Relaxed structures from a DFT study of gaseous HfOF2; name: difluorooxohafnium

They can include metastable forms and fragments. An ion may have rearranged or come apart. Learned potentials proposed many of the starting structures.

The neutral form of HfOF2 (2 F, 1 Hf and 1 O atoms, singlet), relaxed in ωB97X-D3(BJ):
4
pbc="F F F"
Hf -0.283 -0.073 0.109
O -0.698 1.004 -1.211
F 0.559 0.846 1.597
F 0.422 -1.777 -0.496

The cation of HfOF2 (2 F, 1 Hf and 1 O atoms, charge +1, doublet), relaxed in ωB97X-D3(BJ):
4
pbc="F F F"
Hf -0.353 -0.149 0.226
O -0.766 1.031 -1.252
F 0.65 0.784 1.468
F 0.469 -1.665 -0.442

The anion of HfOF2 (2 F, 1 Hf and 1 O atoms, charge -1, doublet), relaxed in ωB97X-D3(BJ):
4
pbc="F F F"
Hf -0.393 -0.073 0.111
O -0.644 1.062 -1.255
F 0.579 0.777 1.616
F 0.457 -1.767 -0.472
